Relaxed structures from a DFT study of an adlayer of CH3C on N-terminated ε-TaN(10-11)

They can include metastable forms and reference structures, such as a clean host or a free molecule. Learned potentials proposed many of the starting structures, and made any amorphous part.

A slab (C24H36N48Ta48), relaxed in rev-vdW-DF2 with the first 56 atoms held:
156
Lattice="10.7408 0 0 0 10.4199 0 0 0 25" pbc="T T F"
N 3.712 1.023 6
N 9.083 3.628 6
N 3.712 6.233 6
N 9.083 8.838 6
Ta 5.541 0 6.553
Ta 0.17 2.605 6.553
Ta 5.541 5.21 6.553
Ta 0.17 7.815 6.553
Ta 2.224 0 6.961
N 7.594 0.559 6.961
Ta 7.594 2.605 6.961
N 2.224 3.164 6.961
Ta 2.224 5.21 6.961
N 7.594 5.769 6.961
Ta 7.594 7.815 6.961
N 2.224 8.374 6.961
Ta 9.648 0 7.369
Ta 4.277 2.605 7.369
Ta 9.648 5.21 7.369
Ta 4.277 7.815 7.369
N 0.735 1.023 7.922
N 6.106 3.628 7.922
N 0.735 6.233 7.922
N 6.106 8.838 7.922
N 5.292 1.023 8.447
N 10.662 3.628 8.447
N 5.292 6.233 8.447
N 10.662 8.838 8.447
Ta 7.12 0 9
Ta 1.75 2.605 9
Ta 7.12 5.21 9
Ta 1.75 7.815 9
Ta 3.803 0 9.408
N 9.174 0.559 9.408
Ta 9.174 2.605 9.408
N 3.803 3.164 9.408
Ta 3.803 5.21 9.408
N 9.174 5.769 9.408
Ta 9.174 7.815 9.408
N 3.803 8.374 9.408
Ta 0.486 0 9.816
Ta 5.857 2.605 9.816
Ta 0.486 5.21 9.816
Ta 5.857 7.815 9.816
N 2.315 1.023 10.369
N 7.685 3.628 10.369
N 2.315 6.233 10.369
N 7.685 8.838 10.369
N 6.872 1.023 10.894
N 1.501 3.628 10.894
N 6.872 6.233 10.894
N 1.501 8.838 10.894
Ta 8.7 0 11.447
Ta 3.33 2.605 11.447
Ta 8.7 5.21 11.447
Ta 3.33 7.815 11.447
N 0.031 0.564 11.821
N 5.39 3.154 11.83
N 0.024 5.776 11.828
N 5.393 8.387 11.825
Ta 5.381 0 11.873
Ta 10.739 2.612 11.914
Ta 5.414 5.194 11.928
Ta 0.023 7.807 11.887
Ta 2.067 0.006 12.252
Ta 7.421 2.594 12.275
Ta 2.068 5.227 12.265
Ta 7.443 7.83 12.263
N 3.875 1.021 12.824
N 9.291 8.837 12.838
N 9.201 3.639 12.862
N 3.92 6.239 12.863
N 8.517 1.018 13.208
N 3.03 3.658 13.259
N 8.435 6.25 13.271
N 3.056 8.863 13.266
Ta 10.328 0.005 13.882
Ta 4.843 2.568 13.889
Ta 10.314 5.186 13.912
Ta 4.941 7.816 13.919
Ta 6.962 0.168 14.335
N 1.608 0.592 14.399
Ta 1.552 2.731 14.403
N 1.617 5.801 14.416
Ta 1.592 7.941 14.415
N 6.995 8.439 14.367
N 6.825 2.35 14.525
Ta 7.016 5.348 14.566
Ta 9.099 2.425 14.739
Ta 3.738 5.051 14.72
Ta 9.091 7.639 14.71
Ta 3.742 10.285 14.707
C 1.47 4.71 15.339
C 6.83 7.376 15.329
C 1.464 9.929 15.33
C 8.877 0.126 15.506
C 3.602 2.464 15.541
C 7.084 3.354 15.488
C 3.599 7.795 15.543
C 9.067 5.34 15.582
N 5.616 0.097 15.88
N 0.165 7.759 15.932
N 0.159 2.465 15.96
N 5.512 5.245 15.976
C 9.94 7.762 16.745
C 4.657 10.414 16.702
C 9.931 2.458 16.774
C 1.27 5.037 16.802
C 4.528 5.159 16.76
C 6.628 7.751 16.783
C 1.286 10.242 16.802
H 0.688 0.718 16.943
H 5.632 2.745 16.898
C 6.709 2.94 16.887
H 0.784 6.006 16.911
H 6.527 8.831 16.885
C 3.285 2.448 17.017
C 3.309 7.723 17.026
C 8.735 10.322 16.994
C 8.912 5.181 17.071
H 7.204 2.008 17.189
H 5.728 7.28 17.174
H 8.367 9.32 17.223
H 2.508 1.729 17.287
H 8.723 4.137 17.313
H 0.66 4.272 17.278
H 2.588 6.937 17.27
H 0.806 9.408 17.308
H 2.241 10.404 17.308
H 2.897 3.413 17.35
H 2.212 5.08 17.353
H 7.46 7.429 17.416
H 2.848 8.649 17.384
H 9.678 0.013 17.544
H 8.01 0.588 17.462
H 8.066 5.742 17.494
H 6.917 3.716 17.629
H 9.806 5.451 17.642
H 4.155 2.228 17.659
H 4.183 7.558 17.67
C 4.803 10.325 18.193
C 10.013 2.431 18.279
C 4.607 5.124 18.266
C 10.048 7.752 18.252
H 5.534 0.649 18.549
H 5.192 9.33 18.464
H 10.718 1.652 18.611
H 4.763 4.09 18.607
H 5.459 5.721 18.629
H 0.162 7.142 18.586
H 10.211 8.773 18.624
H 3.851 0.051 18.72
H 9.033 2.24 18.736
H 10.391 3.387 18.672
H 3.689 5.493 18.743
H 9.132 7.38 18.728

A slab (C26H39N48Ta48), relaxed in rev-vdW-DF2 with the first 56 atoms held:
161
Lattice="10.7408 0 0 0 10.4199 0 0 0 25" pbc="T T F"
N 3.712 1.023 6
N 9.083 3.628 6
N 3.712 6.233 6
N 9.083 8.838 6
Ta 5.541 0 6.553
Ta 0.17 2.605 6.553
Ta 5.541 5.21 6.553
Ta 0.17 7.815 6.553
Ta 2.224 0 6.961
N 7.594 0.559 6.961
Ta 7.594 2.605 6.961
N 2.224 3.164 6.961
Ta 2.224 5.21 6.961
N 7.594 5.769 6.961
Ta 7.594 7.815 6.961
N 2.224 8.374 6.961
Ta 9.648 0 7.369
Ta 4.277 2.605 7.369
Ta 9.648 5.21 7.369
Ta 4.277 7.815 7.369
N 0.735 1.023 7.922
N 6.106 3.628 7.922
N 0.735 6.233 7.922
N 6.106 8.838 7.922
N 5.292 1.023 8.447
N 10.662 3.628 8.447
N 5.292 6.233 8.447
N 10.662 8.838 8.447
Ta 7.12 0 9
Ta 1.75 2.605 9
Ta 7.12 5.21 9
Ta 1.75 7.815 9
Ta 3.803 0 9.408
N 9.174 0.559 9.408
Ta 9.174 2.605 9.408
N 3.803 3.164 9.408
Ta 3.803 5.21 9.408
N 9.174 5.769 9.408
Ta 9.174 7.815 9.408
N 3.803 8.374 9.408
Ta 0.486 0 9.816
Ta 5.857 2.605 9.816
Ta 0.486 5.21 9.816
Ta 5.857 7.815 9.816
N 2.315 1.023 10.369
N 7.685 3.628 10.369
N 2.315 6.233 10.369
N 7.685 8.838 10.369
N 6.872 1.023 10.894
N 1.501 3.628 10.894
N 6.872 6.233 10.894
N 1.501 8.838 10.894
Ta 8.7 0 11.447
Ta 3.33 2.605 11.447
Ta 8.7 5.21 11.447
Ta 3.33 7.815 11.447
N 5.392 8.38 11.82
N 0.029 0.557 11.854
Ta 0.008 2.607 11.889
N 5.398 3.167 11.862
Ta 5.37 5.214 11.862
N 0.021 5.774 11.865
Ta 0.023 7.813 11.889
Ta 5.396 10.402 11.867
Ta 7.462 2.623 12.285
Ta 2.06 5.233 12.255
Ta 7.453 7.827 12.258
Ta 2.072 10.413 12.255
N 3.898 0.978 12.812
N 9.248 3.625 12.833
N 3.883 6.227 12.825
N 9.283 8.842 12.84
N 3.077 3.652 13.237
N 8.472 1.037 13.275
N 8.418 6.233 13.27
N 3.016 8.797 13.311
Ta 4.874 2.497 13.948
Ta 10.256 5.226 13.91
Ta 4.949 7.759 13.875
Ta 10.331 10.377 13.881
Ta 6.831 5.38 14.278
Ta 6.963 0.052 14.365
N 1.631 0.604 14.376
Ta 1.628 2.727 14.359
N 6.844 3.257 14.352
N 1.588 5.805 14.391
N 7.004 8.398 14.353
Ta 3.606 5.017 14.746
Ta 9.143 7.677 14.715
Ta 1.665 7.941 14.728
Ta 3.724 10.205 14.708
Ta 9.308 2.378 14.759
N 5.397 1.072 15.245
C 1.29 4.705 15.286
C 6.837 7.295 15.257
C 1.466 10.005 15.386
C 3.502 2.875 15.53
C 8.742 0.463 15.617
C 7.534 3.505 15.583
C 8.596 4.518 15.576
C 3.823 8.072 15.6
N 5.412 5.209 15.879
N 0.353 2.451 15.959
C 5.435 0.018 16.148
N 10.682 7.724 16.28
H 6.025 2.518 16.673
C 4.486 5.116 16.736
C 6.66 7.525 16.715
C 1.34 0 16.838
C 10.153 2.418 16.787
C 1.308 4.895 16.792
C 1.18 7.622 16.754
C 9.452 7.898 16.785
C 6.914 3.102 16.879
H 6.683 8.593 16.932
H 1.389 1.075 16.97
H 3.408 1.29 17.006
C 3.521 2.378 16.954
C 8.817 4.982 16.998
C 8.615 0.139 17.07
H 2.076 5.609 17.081
H 9.575 5.751 17.051
H 5.728 7.104 17.05
C 3.885 8.113 17.09
H 0.367 5.213 17.235
H 8.058 9.637 17.209
H 1.57 3.945 17.256
H 7.429 7.021 17.286
H 0.403 10.049 17.268
H 7.891 5.425 17.39
H 7.611 2.503 17.471
H 4.457 2.592 17.477
H 6.654 3.97 17.488
H 3.763 7.112 17.516
H 4.812 8.512 17.477
H 3.105 8.727 17.539
H 2.144 9.995 17.45
H 9.563 0.018 17.607
H 8.062 0.915 17.613
H 2.716 2.78 17.588
C 5.505 0.197 17.666
H 9.069 4.181 17.697
H 5.941 1.156 17.968
H 6.128 9.845 18.14
H 4.519 0.133 18.154
C 4.569 5.055 18.24
C 10.283 2.386 18.285
C 1.349 7.492 18.257
C 9.202 7.933 18.281
H 2.287 7.007 18.532
H 8.206 8.316 18.519
H 0.153 1.52 18.586
H 0.069 3.287 18.632
H 4.965 4.088 18.579
H 5.245 5.833 18.629
H 3.579 5.178 18.699
H 0.552 6.873 18.682
H 9.27 6.936 18.75
H 9.316 2.322 18.799
H 1.335 8.462 18.781
H 9.918 8.585 18.798

A slab (C26H39N48Ta48), relaxed in rev-vdW-DF2 with the first 56 atoms held:
161
Lattice="10.7408 0 0 0 10.4199 0 0 0 25" pbc="T T F"
N 3.712 1.023 6
N 9.083 3.628 6
N 3.712 6.233 6
N 9.083 8.838 6
Ta 5.541 0 6.553
Ta 0.17 2.605 6.553
Ta 5.541 5.21 6.553
Ta 0.17 7.815 6.553
Ta 2.224 0 6.961
N 7.594 0.559 6.961
Ta 7.594 2.605 6.961
N 2.224 3.164 6.961
Ta 2.224 5.21 6.961
N 7.594 5.769 6.961
Ta 7.594 7.815 6.961
N 2.224 8.374 6.961
Ta 9.648 0 7.369
Ta 4.277 2.605 7.369
Ta 9.648 5.21 7.369
Ta 4.277 7.815 7.369
N 0.735 1.023 7.922
N 6.106 3.628 7.922
N 0.735 6.233 7.922
N 6.106 8.838 7.922
N 5.292 1.023 8.447
N 10.662 3.628 8.447
N 5.292 6.233 8.447
N 10.662 8.838 8.447
Ta 7.12 0 9
Ta 1.75 2.605 9
Ta 7.12 5.21 9
Ta 1.75 7.815 9
Ta 3.803 0 9.408
N 9.174 0.559 9.408
Ta 9.174 2.605 9.408
N 3.803 3.164 9.408
Ta 3.803 5.21 9.408
N 9.174 5.769 9.408
Ta 9.174 7.815 9.408
N 3.803 8.374 9.408
Ta 0.486 0 9.816
Ta 5.857 2.605 9.816
Ta 0.486 5.21 9.816
Ta 5.857 7.815 9.816
N 2.315 1.023 10.369
N 7.685 3.628 10.369
N 2.315 6.233 10.369
N 7.685 8.838 10.369
N 6.872 1.023 10.894
N 1.501 3.628 10.894
N 6.872 6.233 10.894
N 1.501 8.838 10.894
Ta 8.7 0 11.447
Ta 3.33 2.605 11.447
Ta 8.7 5.21 11.447
Ta 3.33 7.815 11.447
N 0.028 0.563 11.826
N 5.394 3.165 11.821
N 0.03 5.783 11.841
N 5.394 8.383 11.816
Ta 0.019 2.595 11.878
Ta 5.386 5.198 11.879
Ta 0.018 7.813 11.881
Ta 5.387 10.411 11.883
Ta 7.438 2.613 12.254
Ta 2.066 5.219 12.257
Ta 7.451 7.822 12.255
Ta 2.063 10.413 12.27
N 3.9 1.006 12.845
N 9.275 3.623 12.827
N 3.898 6.218 12.831
N 9.287 8.838 12.834
N 8.433 1.04 13.252
N 3.065 3.64 13.253
N 8.424 6.234 13.261
N 2.979 8.791 13.335
Ta 4.924 2.565 13.906
Ta 10.303 5.181 13.921
Ta 4.926 7.768 13.874
Ta 10.298 10.36 13.929
N 6.971 8.377 14.341
Ta 6.975 0.09 14.383
N 1.606 0.595 14.369
Ta 1.586 2.712 14.368
N 6.962 3.166 14.38
Ta 6.938 5.296 14.375
N 1.604 5.783 14.413
Ta 9.11 2.439 14.689
Ta 3.715 5.03 14.721
Ta 1.6 7.939 14.743
Ta 3.727 10.23 14.715
Ta 9.034 7.58 14.817
C 6.854 2.076 15.309
C 1.454 4.673 15.316
C 6.777 7.295 15.263
C 1.473 10.016 15.387
C 3.617 2.498 15.531
C 8.933 5.054 15.509
C 8.962 10.299 15.524
C 3.689 7.657 15.553
N 0.181 2.498 15.889
N 5.549 5.08 15.923
N 5.567 10.307 15.895
N 10.537 7.691 16.366
C 9.979 2.505 16.723
C 4.594 5.04 16.746
C 6.562 7.726 16.68
C 4.617 10.338 16.728
C 1.304 0.075 16.813
C 6.601 2.379 16.764
C 1.205 4.961 16.779
C 1.044 7.811 16.794
H 5.68 8.334 16.751
H 1.373 1.157 16.877
H 6.478 3.448 16.927
H 0.262 5.483 16.944
C 9.323 7.541 16.884
C 3.404 2.48 17.027
C 8.599 4.87 16.971
C 3.697 7.548 17.045
H 7.383 8.341 17.026
C 8.735 10.313 17.008
H 5.691 1.883 17.078
H 8.262 3.858 17.181
H 2.007 5.557 17.222
H 0.334 10.204 17.212
H 8.769 0.928 17.349
H 1.161 4.022 17.327
H 7.785 5.524 17.294
H 6.474 6.86 17.339
H 7.747 9.957 17.33
H 3.026 1.525 17.393
H 7.393 2.007 17.422
H 2.688 3.238 17.36
H 2.962 6.839 17.418
H 4.633 7.27 17.514
H 3.418 8.518 17.461
H 2.068 10.063 17.465
H 4.319 2.661 17.595
H 9.449 5.043 17.645
H 9.487 9.774 17.594
C 10.105 2.483 18.226
C 4.712 4.947 18.249
C 4.769 10.289 18.231
C 1.19 7.914 18.305
C 9.025 7.405 18.364
H 10.731 1.634 18.542
H 5.328 4.082 18.537
H 8.044 6.955 18.536
H 5.348 9.399 18.523
H 5.326 0.745 18.595
H 10.59 3.403 18.586
H 2.102 8.412 18.637
H 9.13 2.41 18.726
H 3.73 4.859 18.732
H 5.217 5.835 18.656
H 0.356 8.476 18.738
H 3.8 10.265 18.749
H 1.193 6.914 18.776
H 9.758 6.776 18.882
H 9.004 8.379 18.883

A slab (C26H39N48Ta48), relaxed in rev-vdW-DF2 with the first 56 atoms held:
161
Lattice="10.7408 0 0 0 10.4199 0 0 0 25" pbc="T T F"
N 3.712 1.023 6
N 9.083 3.628 6
N 3.712 6.233 6
N 9.083 8.838 6
Ta 5.541 0 6.553
Ta 0.17 2.605 6.553
Ta 5.541 5.21 6.553
Ta 0.17 7.815 6.553
Ta 2.224 0 6.961
N 7.594 0.559 6.961
Ta 7.594 2.605 6.961
N 2.224 3.164 6.961
Ta 2.224 5.21 6.961
N 7.594 5.769 6.961
Ta 7.594 7.815 6.961
N 2.224 8.374 6.961
Ta 9.648 0 7.369
Ta 4.277 2.605 7.369
Ta 9.648 5.21 7.369
Ta 4.277 7.815 7.369
N 0.735 1.023 7.922
N 6.106 3.628 7.922
N 0.735 6.233 7.922
N 6.106 8.838 7.922
N 5.292 1.023 8.447
N 10.662 3.628 8.447
N 5.292 6.233 8.447
N 10.662 8.838 8.447
Ta 7.12 0 9
Ta 1.75 2.605 9
Ta 7.12 5.21 9
Ta 1.75 7.815 9
Ta 3.803 0 9.408
N 9.174 0.559 9.408
Ta 9.174 2.605 9.408
N 3.803 3.164 9.408
Ta 3.803 5.21 9.408
N 9.174 5.769 9.408
Ta 9.174 7.815 9.408
N 3.803 8.374 9.408
Ta 0.486 0 9.816
Ta 5.857 2.605 9.816
Ta 0.486 5.21 9.816
Ta 5.857 7.815 9.816
N 2.315 1.023 10.369
N 7.685 3.628 10.369
N 2.315 6.233 10.369
N 7.685 8.838 10.369
N 6.872 1.023 10.894
N 1.501 3.628 10.894
N 6.872 6.233 10.894
N 1.501 8.838 10.894
Ta 8.7 0 11.447
Ta 3.33 2.605 11.447
Ta 8.7 5.21 11.447
Ta 3.33 7.815 11.447
N 0.024 0.574 11.846
N 0.043 5.784 11.841
Ta 10.733 2.62 11.892
N 5.383 3.182 11.875
Ta 5.391 5.225 11.905
Ta 0.026 7.822 11.895
N 5.392 8.375 11.856
Ta 5.387 10.4 11.861
Ta 2.056 10.412 12.246
Ta 7.42 2.62 12.281
Ta 2.085 5.225 12.257
Ta 7.457 7.839 12.253
N 3.879 0.974 12.801
N 9.284 8.864 12.814
N 9.218 3.669 12.883
N 3.915 6.208 12.904
N 8.477 1.052 13.237
N 3.026 3.59 13.241
N 8.49 6.271 13.241
N 2.988 8.792 13.327
Ta 10.326 5.28 13.883
Ta 10.311 10.403 13.878
Ta 4.823 2.469 13.957
Ta 4.991 7.752 13.964
N 6.764 3.101 14.319
N 7.058 8.435 14.269
Ta 7.026 10.41 14.265
N 1.563 0.632 14.36
Ta 1.514 2.741 14.367
Ta 7.171 5.2 14.358
N 1.61 5.828 14.424
Ta 9.096 7.737 14.744
Ta 1.636 7.998 14.74
Ta 3.59 10.289 14.701
Ta 9.127 2.428 14.785
Ta 3.484 4.891 14.823
C 1.274 4.713 15.32
N 5.441 0.762 15.404
C 1.367 10.053 15.396
C 8.7 0.459 15.544
C 3.49 2.746 15.569
C 7.418 3.404 15.566
C 8.977 5.658 15.577
C 3.834 8.316 15.636
C 6.004 6.472 15.688
N 0.189 2.511 15.959
N 4.936 5.677 15.968
N 10.641 7.832 16.327
C 4.755 0.273 16.435
C 1.189 0.062 16.837
C 9.982 2.464 16.789
C 6.684 3.144 16.839
H 5.724 3.668 16.845
C 1.163 4.955 16.805
H 7.647 7.17 16.844
C 1.127 7.691 16.797
C 9.409 8.04 16.808
H 6.337 8.293 16.782
H 6.468 2.081 16.937
C 4.113 5.193 16.854
C 6.57 7.224 16.858
C 8.386 0.187 16.985
H 1.284 1.137 16.963
C 8.891 5.253 17.022
C 3.402 2.466 17.058
H 9.108 4.191 17.137
H 0.222 5.381 17.111
H 1.956 5.615 17.149
C 3.83 8.124 17.112
H 7.729 9.734 17.087
H 0.209 10.176 17.221
H 3.11 1.439 17.287
H 1.284 4.006 17.329
H 3.473 7.118 17.324
H 7.866 1.039 17.437
H 7.885 5.407 17.431
H 1.946 10.015 17.476
H 4.357 2.635 17.568
H 2.671 3.101 17.572
H 4.79 8.211 17.614
H 3.157 8.816 17.624
H 9.259 10.414 17.616
H 7.261 3.459 17.717
H 9.56 5.785 17.703
H 6.209 6.839 17.822
C 5.209 0.153 17.853
H 5.973 9.794 17.987
H 5.665 1.091 18.2
C 10.061 2.43 18.286
C 4.243 5.147 18.349
C 1.277 7.583 18.305
C 9.101 8.118 18.29
H 8.076 8.468 18.458
H 4.364 10.336 18.51
H 10.633 1.546 18.61
H 2.203 7.089 18.607
H 10.597 3.316 18.661
H 5.037 4.443 18.652
H 0.458 6.99 18.727
H 9.068 2.397 18.75
H 3.308 4.804 18.814
H 4.505 6.123 18.787
H 9.178 7.154 18.816
H 1.266 8.565 18.806
H 9.771 8.817 18.809

A slab (C26H39N48Ta48), relaxed in rev-vdW-DF2 with the first 56 atoms held:
161
Lattice="10.7408 0 0 0 10.4199 0 0 0 25" pbc="T T F"
N 3.712 1.023 6
N 9.083 3.628 6
N 3.712 6.233 6
N 9.083 8.838 6
Ta 5.541 0 6.553
Ta 0.17 2.605 6.553
Ta 5.541 5.21 6.553
Ta 0.17 7.815 6.553
Ta 2.224 0 6.961
N 7.594 0.559 6.961
Ta 7.594 2.605 6.961
N 2.224 3.164 6.961
Ta 2.224 5.21 6.961
N 7.594 5.769 6.961
Ta 7.594 7.815 6.961
N 2.224 8.374 6.961
Ta 9.648 0 7.369
Ta 4.277 2.605 7.369
Ta 9.648 5.21 7.369
Ta 4.277 7.815 7.369
N 0.735 1.023 7.922
N 6.106 3.628 7.922
N 0.735 6.233 7.922
N 6.106 8.838 7.922
N 5.292 1.023 8.447
N 10.662 3.628 8.447
N 5.292 6.233 8.447
N 10.662 8.838 8.447
Ta 7.12 0 9
Ta 1.75 2.605 9
Ta 7.12 5.21 9
Ta 1.75 7.815 9
Ta 3.803 0 9.408
N 9.174 0.559 9.408
Ta 9.174 2.605 9.408
N 3.803 3.164 9.408
Ta 3.803 5.21 9.408
N 9.174 5.769 9.408
Ta 9.174 7.815 9.408
N 3.803 8.374 9.408
Ta 0.486 0 9.816
Ta 5.857 2.605 9.816
Ta 0.486 5.21 9.816
Ta 5.857 7.815 9.816
N 2.315 1.023 10.369
N 7.685 3.628 10.369
N 2.315 6.233 10.369
N 7.685 8.838 10.369
N 6.872 1.023 10.894
N 1.501 3.628 10.894
N 6.872 6.233 10.894
N 1.501 8.838 10.894
Ta 8.7 0 11.447
Ta 3.33 2.605 11.447
Ta 8.7 5.21 11.447
Ta 3.33 7.815 11.447
N 5.395 8.379 11.814
N 0.031 0.558 11.857
Ta 0.012 2.608 11.896
N 5.399 3.167 11.86
Ta 5.372 5.213 11.866
N 0.019 5.776 11.866
Ta 0.017 7.814 11.881
Ta 5.395 10.403 11.863
Ta 7.457 7.825 12.243
Ta 7.462 2.624 12.288
Ta 2.057 5.235 12.257
Ta 2.074 10.412 12.253
N 3.899 0.976 12.82
N 9.248 3.625 12.841
N 3.885 6.231 12.815
N 9.287 8.844 12.838
N 3.092 3.672 13.242
N 8.479 1.041 13.287
N 8.413 6.23 13.274
N 2.992 8.78 13.309
Ta 4.866 2.511 13.947
Ta 10.252 5.222 13.917
Ta 4.938 7.758 13.866
Ta 10.347 10.372 13.887
N 6.818 3.252 14.345
Ta 6.83 5.376 14.298
N 6.996 8.409 14.289
Ta 6.978 0.056 14.363
N 1.662 0.62 14.36
Ta 1.65 2.751 14.37
N 1.569 5.82 14.389
Ta 9.104 7.662 14.723
Ta 3.752 10.172 14.683
Ta 9.34 2.371 14.773
Ta 3.615 5.07 14.761
Ta 1.606 7.96 14.758
N 5.393 1.045 15.229
C 6.832 7.338 15.229
C 1.312 4.727 15.304
C 1.501 10.041 15.382
C 3.543 2.922 15.542
C 8.777 0.429 15.639
C 7.525 3.461 15.568
C 8.58 4.483 15.574
C 3.701 7.772 15.563
N 5.461 5.219 15.917
N 0.389 2.464 15.97
C 5.365 10.4 16.134
N 10.6 7.777 16.314
C 6.588 7.794 16.613
H 5.698 8.398 16.618
H 6.092 2.366 16.653
C 1.509 0.087 16.825
C 10.195 2.449 16.805
C 1.304 4.962 16.806
C 4.53 5.129 16.76
C 9.361 7.74 16.802
C 1.092 7.831 16.794
H 1.605 1.163 16.915
C 6.926 3.021 16.865
H 7.377 8.459 16.937
H 3.532 1.353 17.027
C 3.603 2.44 16.966
C 8.748 4.956 16.999
C 8.745 0.139 17.11
H 9.572 5.646 17.09
H 1.94 5.807 17.069
C 3.778 7.686 17.061
H 0.323 5.155 17.24
H 1.705 4.078 17.305
H 7.843 5.505 17.297
H 6.513 6.953 17.307
H 8.19 9.654 17.348
H 0.598 10.203 17.349
H 2.34 10.051 17.381
H 7.662 2.477 17.463
H 4.549 2.683 17.455
H 6.593 3.866 17.471
H 3.008 7.041 17.47
H 4.706 7.319 17.477
H 3.632 8.68 17.509
H 9.736 0.006 17.566
C 5.495 0.096 17.648
H 2.804 2.827 17.619
H 8.25 0.935 17.68
H 8.876 4.155 17.732
H 5.992 1.016 17.979
H 6.075 9.681 18.064
H 4.517 0.067 18.162
C 10.346 2.457 18.3
C 4.594 5.081 18.267
C 9.072 7.588 18.285
C 1.228 7.969 18.304
H 8.058 7.216 18.456
H 0.281 1.643 18.608
H 0.072 3.401 18.619
H 4.815 4.069 18.628
H 5.388 5.742 18.65
H 2.147 8.461 18.621
H 3.637 5.385 18.711
H 0.404 8.554 18.722
H 9.394 2.341 18.831
H 9.756 6.886 18.776
H 1.213 6.98 18.8
H 9.143 8.545 18.826

A slab (C28H42N48Ta48), relaxed in rev-vdW-DF2 with the first 56 atoms held:
166
Lattice="10.7408 0 0 0 10.4199 0 0 0 25" pbc="T T F"
N 3.712 1.023 6
N 9.083 3.628 6
N 3.712 6.233 6
N 9.083 8.838 6
Ta 5.541 0 6.553
Ta 0.17 2.605 6.553
Ta 5.541 5.21 6.553
Ta 0.17 7.815 6.553
Ta 2.224 0 6.961
N 7.594 0.559 6.961
Ta 7.594 2.605 6.961
N 2.224 3.164 6.961
Ta 2.224 5.21 6.961
N 7.594 5.769 6.961
Ta 7.594 7.815 6.961
N 2.224 8.374 6.961
Ta 9.648 0 7.369
Ta 4.277 2.605 7.369
Ta 9.648 5.21 7.369
Ta 4.277 7.815 7.369
N 0.735 1.023 7.922
N 6.106 3.628 7.922
N 0.735 6.233 7.922
N 6.106 8.838 7.922
N 5.292 1.023 8.447
N 10.662 3.628 8.447
N 5.292 6.233 8.447
N 10.662 8.838 8.447
Ta 7.12 0 9
Ta 1.75 2.605 9
Ta 7.12 5.21 9
Ta 1.75 7.815 9
Ta 3.803 0 9.408
N 9.174 0.559 9.408
Ta 9.174 2.605 9.408
N 3.803 3.164 9.408
Ta 3.803 5.21 9.408
N 9.174 5.769 9.408
Ta 9.174 7.815 9.408
N 3.803 8.374 9.408
Ta 0.486 0 9.816
Ta 5.857 2.605 9.816
Ta 0.486 5.21 9.816
Ta 5.857 7.815 9.816
N 2.315 1.023 10.369
N 7.685 3.628 10.369
N 2.315 6.233 10.369
N 7.685 8.838 10.369
N 6.872 1.023 10.894
N 1.501 3.628 10.894
N 6.872 6.233 10.894
N 1.501 8.838 10.894
Ta 8.7 0 11.447
Ta 3.33 2.605 11.447
Ta 8.7 5.21 11.447
Ta 3.33 7.815 11.447
N 0.038 5.802 11.824
N 5.396 8.392 11.819
N 0.02 0.565 11.86
Ta 0.009 2.613 11.89
N 5.395 3.181 11.875
Ta 5.393 5.206 11.879
Ta 0.018 7.828 11.899
Ta 5.391 10.41 11.859
Ta 7.467 7.807 12.231
Ta 2.061 10.406 12.246
Ta 7.429 2.637 12.293
Ta 2.091 5.226 12.253
N 3.874 0.959 12.799
N 3.913 6.216 12.834
N 9.241 3.649 12.854
N 9.287 8.853 12.863
N 3.086 3.631 13.246
N 8.466 1.082 13.268
N 8.39 6.212 13.332
N 2.968 8.761 13.304
Ta 4.953 7.723 13.846
Ta 10.328 0.008 13.903
Ta 10.332 5.242 13.87
Ta 4.8 2.466 13.957
N 7.008 8.456 14.203
Ta 7.072 0.086 14.341
Ta 1.594 2.728 14.32
N 1.632 0.606 14.356
N 6.699 3.172 14.363
N 1.638 5.821 14.384
Ta 3.638 10.187 14.68
Ta 9.285 2.525 14.809
Ta 7.038 5.409 14.773
Ta 9.076 7.647 14.77
Ta 1.616 7.961 14.754
Ta 3.616 4.967 14.853
C 1.374 4.676 15.227
C 6.801 7.511 15.275
N 5.373 0.837 15.38
C 1.416 10.032 15.387
C 8.757 0.526 15.623
C 3.55 2.849 15.589
C 7.391 3.169 15.55
C 9.154 5.417 15.605
C 3.778 8.077 15.557
N 0.33 2.473 15.944
N 10.609 7.842 16.339
C 4.784 0.236 16.438
N 5.097 5.277 16.392
C 6.631 8.309 16.516
H 5.671 8.815 16.486
H 7.393 9.092 16.517
C 1.196 4.829 16.685
C 1.378 0.033 16.842
C 10.158 2.617 16.807
C 6.769 2.755 16.839
C 6.357 5.405 16.817
C 1.109 7.736 16.805
C 9.389 8.026 16.835
H 6.8 1.671 16.902
H 5.727 3.058 16.92
C 3.888 5.128 16.933
H 1.374 1.11 16.97
H 3.474 1.306 17.047
C 3.417 2.41 17.002
H 0.18 4.632 16.951
H 1.46 5.837 17
C 3.851 7.845 17.026
C 8.795 0.374 17.119
C 9.092 5.391 17.099
H 1.796 4.104 17.22
H 3.209 6.989 17.211
H 0.492 10.045 17.332
H 8.335 6.088 17.424
H 4.816 7.555 17.447
H 6.714 7.74 17.439
H 2.239 10.051 17.39
H 9.802 0.265 17.521
H 2.464 2.649 17.495
H 8.813 4.396 17.462
H 8.238 9.939 17.501
H 8.361 1.238 17.627
H 10 5.696 17.628
H 3.461 8.681 17.616
H 4.213 2.778 17.659
H 7.338 3.143 17.693
C 5.295 0.173 17.859
H 6.34 10.268 17.939
H 5.244 1.16 18.338
C 10.318 2.649 18.303
C 6.498 5.373 18.337
C 1.262 7.721 18.323
C 9.12 8.099 18.331
C 3.592 5.108 18.421
H 8.069 8.329 18.54
H 4.679 9.906 18.453
H 0.18 1.788 18.638
H 0.111 3.556 18.621
H 2.522 5.225 18.613
H 7.498 5.14 18.702
H 2.253 7.422 18.659
H 9.352 2.62 18.824
H 5.835 4.611 18.758
H 6.213 6.335 18.799
H 0.556 7.009 18.768
H 1.066 8.703 18.779
H 9.712 8.888 18.812
H 3.891 4.171 18.916
H 4.106 5.923 18.944
H 9.339 7.165 18.863
